Relaxed structures: Pnma PtSi(101) on Fm-3m Rh(100)

3 cells of PtSi(101) on 12 of Rh(100), with [10-1] along [011]; the film is strained by −0.8% and −1.4% in the plane and +1.0% along its normal. The learned potential PET-MAD placed the film on the substrate, for up to three pairs of terminations. DFT then relaxed up to 6 Å on each side of the interface, with the rest of the substrate held and the rest of the film rigid, and the same atoms of each slab alone.

The interface (36 Pt, 84 Rh and 36 Si atoms), relaxed in r2SCAN+rVV10:
156
Lattice="8.0494 0 0 0 10.7325 0 0 0 38.4" pbc="T T F"
Rh 0.005 2.68 7.184
Rh 2.688 2.68 7.184
Rh 5.371 2.68 7.184
Rh 0.005 5.363 7.184
Rh 2.688 5.363 7.184
Rh 5.371 5.363 7.184
Rh 0.005 8.046 7.184
Rh 2.688 8.046 7.184
Rh 5.371 8.046 7.184
Rh 0.005 10.729 7.184
Rh 2.688 10.729 7.184
Rh 5.371 10.729 7.184
Rh 1.343 1.339 8.992
Rh 4.026 1.339 8.992
Rh 6.71 1.339 8.992
Rh 1.343 4.022 8.992
Rh 4.026 4.022 8.992
Rh 6.71 4.022 8.992
Rh 1.343 6.706 8.992
Rh 4.026 6.706 8.992
Rh 6.71 6.706 8.992
Rh 1.343 9.389 8.992
Rh 4.026 9.389 8.992
Rh 6.71 9.389 8.992
Rh 0.001 0 10.885
Rh 2.684 0 10.885
Rh 5.367 0 10.885
Rh 0.001 2.683 10.885
Rh 2.684 2.683 10.885
Rh 5.367 2.683 10.885
Rh 0.001 5.366 10.885
Rh 2.684 5.366 10.885
Rh 5.367 5.366 10.885
Rh 0.001 8.049 10.885
Rh 2.684 8.049 10.885
Rh 5.367 8.049 10.885
Rh 1.342 1.342 12.78
Rh 4.025 1.342 12.78
Rh 6.708 1.342 12.78
Rh 1.342 4.025 12.78
Rh 4.025 4.025 12.78
Rh 6.708 4.025 12.78
Rh 1.342 6.708 12.78
Rh 4.025 6.708 12.78
Rh 6.708 6.708 12.78
Rh 1.342 9.391 12.78
Rh 4.025 9.391 12.78
Rh 6.708 9.391 12.78
Rh 0 0.004 14.69
Rh 2.67 0.001 14.68
Rh 0.013 2.684 14.674
Rh 2.697 2.684 14.678
Rh 5.394 2.684 14.669
Rh -0.001 5.365 14.689
Rh 2.669 5.368 14.679
Rh 5.38 5.371 14.689
Rh 2.652 8.05 14.667
Rh 5.365 8.05 14.705
Rh 8.048 8.05 14.701
Rh 5.381 10.73 14.688
Rh 4.049 1.356 16.531
Rh 4.046 4.014 16.533
Rh 3.971 6.71 16.529
Rh 3.974 9.392 16.529
Rh 1.329 1.359 16.559
Rh 6.77 1.373 16.602
Rh 1.331 4.011 16.559
Rh 6.769 3.997 16.602
Rh 1.296 6.712 16.603
Rh 6.741 6.702 16.58
Rh 1.297 9.39 16.602
Rh 6.741 9.401 16.582
Rh 5.335 5.396 18.336
Rh 5.32 8.051 18.331
Rh 5.335 10.711 18.341
Rh 2.688 0.058 18.376
Rh 2.717 2.683 18.358
Rh 2.688 5.314 18.384
Rh 5.351 2.688 18.489
Rh 0.006 0.032 18.556
Rh 0.006 5.342 18.552
Rh 2.657 8.054 18.556
Rh 0.017 2.687 18.692
Rh 8.012 8.056 18.803
Si 4.073 6.598 19.898
Si 4.07 9.509 19.896
Si 4.186 2.701 20.503
Si 7.457 6.362 20.542
Pt 6.019 0.97 20.618
Pt 6.011 4.428 20.623
Si 7.458 9.762 20.558
Pt 1.779 2.711 20.731
Pt 1.77 6.315 20.686
Pt 1.773 9.826 20.684
Pt 5.863 8.062 20.872
Si 7.519 2.703 21.224
Si 1.438 0.865 22.196
Si 1.434 4.549 22.201
Si 1.408 8.071 22.235
Si 4.811 0.879 22.693
Si 4.809 4.524 22.699
Si 4.757 8.072 22.898
Pt 7.195 0.992 23.127
Pt 3.231 2.7 23.065
Pt 7.194 4.422 23.131
Pt 3.177 6.258 23.122
Pt 3.175 9.88 23.122
Pt 7.223 8.078 23.211
Pt 1.425 0.936 24.663
Pt 5.406 2.715 24.705
Pt 1.427 4.473 24.664
Pt 5.439 6.281 24.694
Pt 1.44 8.07 24.696
Pt 5.439 9.885 24.693
Si 7.809 2.706 24.819
Si 7.828 6.269 24.769
Si 7.828 9.877 24.771
Si 3.08 2.696 25.5
Si 3.08 6.274 25.5
Si 3.08 9.851 25.5
Si 5.12 0.928 26.286
Si 5.12 4.506 26.286
Si 5.12 8.083 26.286
Si 0.399 0.919 26.973
Si 0.399 4.497 26.973
Si 0.399 8.074 26.973
Pt 2.785 0.913 27.11
Pt 2.785 4.49 27.11
Pt 2.785 8.068 27.11
Pt 6.82 2.712 27.16
Pt 6.82 6.29 27.16
Pt 6.82 9.867 27.16
Pt 5.114 0.92 28.677
Pt 1.138 2.707 28.696
Pt 5.114 4.497 28.677
Pt 1.138 6.284 28.696
Pt 5.114 8.075 28.677
Pt 1.138 9.862 28.696
Si 3.549 2.708 28.988
Si 3.549 6.285 28.988
Si 3.549 9.863 28.988
Si 6.902 2.705 29.636
Si 6.902 6.283 29.636
Si 6.902 9.86 29.636
Si 0.932 0.918 30.543
Si 0.932 4.495 30.543
Si 0.932 8.073 30.543
Pt 6.641 0.917 31.101
Pt 2.662 2.709 31.132
Pt 6.641 4.494 31.101
Pt 2.662 6.287 31.132
Pt 6.641 8.072 31.101
Pt 2.662 9.864 31.132
Si 4.248 0.922 31.25
Si 4.248 4.499 31.25
Si 4.248 8.077 31.25

The strained slab of Pnma PtSi(101) alone (36 Pt and 36 Si atoms), relaxed in r2SCAN+rVV10:
72
Lattice="8.0494 0 0 0 10.7325 0 0 0 24" pbc="T T F"
Si 4.045 2.712 6.586
Si 4.045 6.289 6.586
Si 4.044 9.867 6.586
Pt 5.594 0.922 6.727
Pt 5.594 4.5 6.727
Pt 5.594 8.077 6.727
Pt 1.671 2.715 6.834
Pt 1.671 6.293 6.834
Pt 1.67 9.87 6.834
Si 7.375 2.714 7.379
Si 7.375 6.291 7.379
Si 7.375 9.869 7.38
Si 1.352 0.926 8.268
Si 1.352 4.504 8.268
Si 1.352 8.082 8.268
Si 4.731 0.92 8.889
Si 4.732 4.497 8.889
Si 4.731 8.075 8.889
Pt 7.105 0.928 9.21
Pt 3.19 2.706 9.223
Pt 7.106 4.505 9.21
Pt 3.19 6.284 9.223
Pt 7.105 8.083 9.21
Pt 3.19 9.861 9.223
Pt 1.451 0.92 10.743
Pt 1.451 4.497 10.743
Pt 1.451 8.075 10.743
Pt 5.483 2.721 10.811
Pt 5.483 6.299 10.811
Pt 5.483 9.876 10.811
Si 7.867 2.711 10.918
Si 7.867 6.289 10.918
Si 7.867 9.866 10.918
Si 3.123 2.701 11.607
Si 3.123 6.279 11.607
Si 3.123 9.857 11.607
Si 5.163 0.933 12.393
Si 5.163 4.511 12.393
Si 5.163 8.088 12.393
Si 0.442 0.924 13.08
Si 0.442 4.502 13.08
Si 0.442 8.079 13.08
Pt 2.829 0.918 13.217
Pt 2.829 4.495 13.217
Pt 2.829 8.073 13.217
Pt 6.863 2.717 13.267
Pt 6.863 6.295 13.267
Pt 6.863 9.872 13.267
Pt 5.157 0.925 14.784
Pt 1.181 2.712 14.803
Pt 5.157 4.502 14.784
Pt 1.181 6.289 14.803
Pt 5.157 8.08 14.784
Pt 1.181 9.867 14.803
Si 3.591 2.713 15.095
Si 3.591 6.29 15.095
Si 3.591 9.868 15.095
Si 6.945 2.71 15.743
Si 6.945 6.288 15.743
Si 6.945 9.865 15.743
Si 0.975 0.923 16.65
Si 0.975 4.5 16.65
Si 0.975 8.078 16.65
Pt 6.684 0.922 17.208
Pt 2.705 2.714 17.239
Pt 6.684 4.499 17.208
Pt 2.705 6.292 17.239
Pt 6.684 8.077 17.208
Pt 2.705 9.869 17.239
Si 4.292 0.927 17.357
Si 4.292 4.504 17.357
Si 4.292 8.082 17.357
